Relaxed point defects in Sr3B2N4 (Cmmm)

Each is one defect in a periodic cell, named by the atoms that it adds and removes. Nearby atoms may have rearranged, and its site needn't be the most stable one. Unless it was free, the lattice is the bulk crystal's, which may come from another functional.

Na in place of one Sr atom (B18N36NaSr26, charge -1), relaxed in r2SCAN:
81
Lattice="0 0 10.7638 0 10.8737 0 -11.4513 5.4369 0" pbc="T T T"
Sr -1.86 2.616 0
Sr -5.724 2.717 0.002
Na -11.449 5.435 0
N -9 5.436 0
B -7.662 5.434 0.002
N -6.32 5.43 0.005
Sr -3.805 5.436 0.001
Sr -5.723 8.149 0.002
Sr -1.858 8.25 0
B -11.45 10.87 0
N -10.114 10.855 0.003
Sr -7.646 10.871 0
N -5.128 10.875 0.002
B -3.786 10.871 0
N -0.002 1.701 1.706
N -3.817 3.671 1.726
N -3.828 7.195 1.727
N -7.614 9.11 1.73
N -7.628 12.636 1.726
N -11.449 14.602 1.704
B -0.002 2.658 2.647
B 0.001 8.209 2.646
B -3.811 2.732 2.681
B -3.814 8.135 2.681
B -7.633 8.168 2.682
B -7.636 13.574 2.682
Sr -9.502 5.431 2.816
Sr -1.948 10.874 2.821
Sr -5.879 5.435 2.91
Sr -1.783 5.437 2.904
Sr -9.666 10.873 2.908
Sr -5.575 10.87 2.912
N -7.645 3.637 3.633
N -0.001 3.609 3.592
N -7.652 7.228 3.63
N -0.001 7.26 3.592
N -3.802 9.073 3.631
N -3.805 12.669 3.632
Sr -1.907 2.676 5.383
N -10.112 5.431 5.383
N -5.151 5.436 5.382
B -3.811 5.435 5.382
N -2.474 5.434 5.382
Sr -9.543 8.115 5.383
Sr -5.724 8.154 5.383
Sr -1.905 8.192 5.384
N -8.974 10.871 5.382
B -7.637 10.87 5.383
N -6.297 10.869 5.384
N -1.337 10.873 5.381
B 0.001 10.87 5.382
Sr -9.542 13.626 5.383
Sr -5.725 13.587 5.382
N -7.642 3.636 7.133
N -7.647 7.23 7.134
N -3.796 9.076 7.135
N -3.801 12.668 7.134
N 0.001 3.608 7.172
N 0.001 7.259 7.172
Sr -9.498 5.431 7.948
Sr -5.877 5.437 7.857
Sr -1.78 5.431 7.858
Sr -9.662 10.868 7.859
Sr -5.573 10.869 7.85
Sr -1.944 10.871 7.944
B -3.812 2.732 8.084
B -0.001 2.659 8.118
B -3.815 8.135 8.083
B -7.632 8.169 8.084
B -11.45 13.646 8.117
B -7.636 13.573 8.084
N -3.823 3.671 9.039
N -3.834 7.194 9.035
N -7.617 9.109 9.038
N -7.629 12.635 9.04
N -0.003 1.703 9.06
N -11.449 14.604 9.058
N -1.334 5.448 10.76
Sr -9.589 8.049 10.762
N -2.448 10.867 10.762
Sr -9.589 13.69 10.763

Na in place of one Sr atom (B18N36NaSr26, charge +1), relaxed in r2SCAN:
81
Lattice="0 0 10.7638 0 10.8737 0 -11.4513 5.4369 0" pbc="T T T"
Sr -5.743 13.59 0.025
Sr -0.005 0.079 0.075
N -6.34 5.39 0.124
Sr -5.779 8.154 0.069
Sr -1.921 8.187 0.138
N -5.15 10.859 0.058
B -3.815 10.876 0.127
N -2.478 10.891 0.211
N -0.034 2.317 1.483
N -3.752 3.614 1.706
N -7.772 9.139 1.663
N -7.689 12.6 1.77
N -3.752 7.071 1.869
N -11.311 14.747 1.922
B -7.558 8.194 2.596
B -3.76 2.711 2.703
Sr -1.873 5.396 2.722
B -3.768 8.101 2.73
B -11.392 13.636 2.675
B -7.672 13.558 2.712
Sr -9.161 5.521 2.817
B -11.33 7.764 2.781
Sr -9.543 10.844 2.761
Sr -5.6 10.876 2.928
Sr -5.701 5.354 2.954
Sr -2.021 10.873 3.024
N -0.03 7.093 3.424
N -7.324 7.242 3.496
N -3.761 9.118 3.593
N -3.787 1.822 3.703
N -7.65 3.634 3.654
N -11.231 7.795 4.143
N -10.503 6.577 4.752
B -11.446 5.706 5.21
N -2.429 5.345 5.269
Sr -1.895 7.973 5.325
Na -9.02 8.26 5.292
B -7.664 10.885 5.338
N -9 10.955 5.266
Sr -9.659 13.415 5.325
B -3.766 5.334 5.38
Sr -5.693 8.114 5.382
N -6.326 10.827 5.396
Sr -5.769 13.543 5.42
N -5.099 5.326 5.483
Sr -1.887 2.842 5.621
N -0.914 10.312 5.607
N -7.627 7.21 7.128
N -3.798 8.958 7.076
N -7.917 14.552 7.062
N -0.012 7.28 7.158
N -3.741 12.582 7.223
N -0.287 3.832 7.451
Sr -9.749 10.816 7.742
Sr -9.569 5.596 7.775
Sr -5.588 10.805 7.843
Sr -5.992 5.363 7.86
Sr -1.924 5.627 7.943
Sr -1.994 10.698 7.904
B -7.611 8.18 8.041
B -7.754 13.649 8.038
B -3.856 2.717 8.092
B -0.147 2.71 8.141
B -3.84 8.151 8.138
B -0.033 8.177 8.151
N -0.058 1.595 8.883
N -3.957 3.729 8.97
N -7.596 9.151 8.971
N -7.564 12.761 9.027
N -3.85 7.343 9.207
N -0.082 9.069 9.157
Sr -1.965 2.763 10.585
N -8.994 5.583 10.636
Sr -9.56 8.265 10.574
N -1.37 5.496 10.744
B -0.03 5.506 10.702
Sr -7.639 10.929 10.682
N -10.143 10.961 10.67
Sr -9.538 13.643 10.706
Sr -3.877 5.444 10.751
B -7.664 5.486 10.752

Na in place of one Sr atom (B18N36NaSr26, charge +3), relaxed in r2SCAN:
81
Lattice="0 0 10.7638 0 10.8737 0 -11.4513 5.4369 0" pbc="T T T"
N -2.437 10.875 0.033
B -7.666 5.431 0.058
Sr -5.746 8.136 0.081
N -5.12 10.867 0.131
B -3.778 10.869 0.067
Sr -5.733 13.588 0.099
N -6.326 5.423 0.169
N -3.664 3.717 1.767
N -3.682 7.159 1.766
N -7.772 9.152 1.766
N -7.764 12.589 1.768
N -11.417 6.121 2.049
N -11.426 15.643 2.058
B -3.841 2.777 2.706
Sr -1.768 5.431 2.703
B -3.839 8.096 2.711
B -7.605 8.217 2.712
Sr -9.671 10.87 2.711
B -7.599 13.527 2.711
B -11.445 7.285 2.789
B 0 9.04 2.79
Sr -8.973 5.428 2.964
Sr -5.607 5.438 2.987
Sr -5.826 10.857 2.984
Sr -2.449 10.885 2.965
N -0.006 7.779 3.186
N -11.44 8.545 3.188
N -4.022 12.718 3.645
N -7.427 3.584 3.652
N -7.434 7.29 3.658
N -3.997 9.021 3.66
N -2.354 5.435 5.211
N -9.089 10.884 5.217
B -11.445 5.44 5.282
N -10.103 5.434 5.301
Sr -1.944 8.197 5.347
N -1.335 10.885 5.307
Sr -1.936 2.681 5.353
B -3.688 5.437 5.372
Sr -9.509 8.109 5.351
B -7.755 10.874 5.375
Sr -9.515 13.638 5.359
N -5.018 5.441 5.522
Sr -5.726 8.151 5.471
N -6.424 10.863 5.522
Sr -5.729 13.579 5.459
N -3.741 1.787 7.129
N -0.002 3.57 7.097
N -7.706 7.22 7.133
N -0.003 7.297 7.102
N -3.73 9.088 7.137
N -7.714 14.515 7.129
Sr -1.776 5.431 7.773
Sr -9.685 10.861 7.77
Sr -9.497 5.439 7.891
Sr -5.921 5.423 7.875
Sr -5.535 10.871 7.888
Sr -1.95 10.877 7.879
B -3.8 2.701 8.099
B -0.005 2.682 8.104
B -7.657 8.135 8.103
B -3.81 8.17 8.103
B -0.004 8.187 8.106
B -7.651 13.607 8.105
N -0.009 1.789 9.11
N -3.85 3.611 9.082
N -3.887 7.259 9.084
N -7.611 9.046 9.086
N -0.001 9.083 9.109
N -7.592 12.705 9.096
Na -11.447 5.436 10.557
Sr -1.946 2.631 10.676
N -9.004 5.442 10.744
Sr -3.829 5.437 10.725
N -1.339 5.468 10.673
B -0.002 5.451 10.673
Sr -9.531 8.073 10.691
Sr -1.962 8.224 10.673
N -10.117 10.874 10.7
Sr -7.624 10.873 10.725
Sr -9.515 13.664 10.679

Na in place of one Sr atom (B18N36NaSr26, charge +2, atomic moments summing to 0.7 μB), relaxed in r2SCAN:
81
Lattice="0 0 10.7638 0 10.8737 0 -11.4513 5.4369 0" pbc="T T T"
N -2.44 10.875 -0.001
B -7.667 5.431 0.072
Sr -5.729 8.149 0.1
B -3.78 10.875 0.077
Sr -5.73 13.591 0.115
N -6.328 5.428 0.197
N -5.12 10.875 0.186
N -3.657 3.724 1.775
N -3.671 7.163 1.765
N -7.78 9.145 1.764
N -7.789 12.584 1.776
N -11.44 6.111 2.045
N -11.44 15.638 2.047
B -3.834 2.783 2.713
Sr -1.781 5.457 2.7
B -3.84 8.096 2.714
B -7.61 8.214 2.714
Sr -9.666 10.854 2.701
B -7.614 13.525 2.714
B -11.447 7.27 2.792
B -0.005 9.04 2.79
Sr -8.965 5.431 2.97
Sr -5.604 5.439 2.995
Sr -5.845 10.867 2.995
Sr -2.475 10.869 2.972
N -0.014 7.78 3.18
N -11.439 8.529 3.184
N -4.019 12.724 3.649
N -7.43 3.585 3.651
N -7.436 7.293 3.663
N -4.012 9.019 3.662
N -2.353 5.439 5.2
N -9.095 10.868 5.199
B -11.448 5.436 5.275
N -10.106 5.427 5.293
N -1.339 10.881 5.295
Sr -1.946 2.678 5.359
B -3.686 5.439 5.37
Sr -9.5 8.103 5.367
Sr -1.954 8.208 5.365
B -7.762 10.87 5.37
Sr -9.497 13.633 5.358
N -5.016 5.439 5.528
Sr -5.723 8.157 5.474
N -6.432 10.871 5.528
Sr -5.728 13.589 5.465
N -3.736 1.797 7.129
N 0 3.578 7.093
N -7.715 7.217 7.139
N -3.73 9.093 7.142
N -11.447 12.731 7.092
N -7.713 14.511 7.128
Sr -1.772 5.435 7.77
Sr -9.676 10.87 7.768
Sr -9.501 5.427 7.884
Sr -5.918 5.429 7.887
Sr -5.531 10.876 7.888
Sr -1.946 10.881 7.882
B -3.804 2.702 8.106
B -0.003 2.687 8.097
B -7.642 8.136 8.103
B -3.812 8.172 8.104
B -11.448 13.621 8.097
B -7.645 13.607 8.108
N -0.006 1.79 9.098
N -3.866 3.602 9.099
N -3.887 7.255 9.081
N -7.575 9.051 9.082
N -7.582 12.709 9.102
N -11.449 14.518 9.098
Na -11.448 5.435 10.549
Sr -1.947 2.642 10.669
N -9.005 5.435 10.742
Sr -3.829 5.438 10.719
B 0 5.439 10.662
N -1.338 5.466 10.67
Sr -9.502 8.076 10.656
Sr -1.959 8.228 10.653
N -10.114 10.851 10.675
Sr -7.622 10.875 10.722
Sr -9.503 13.664 10.673
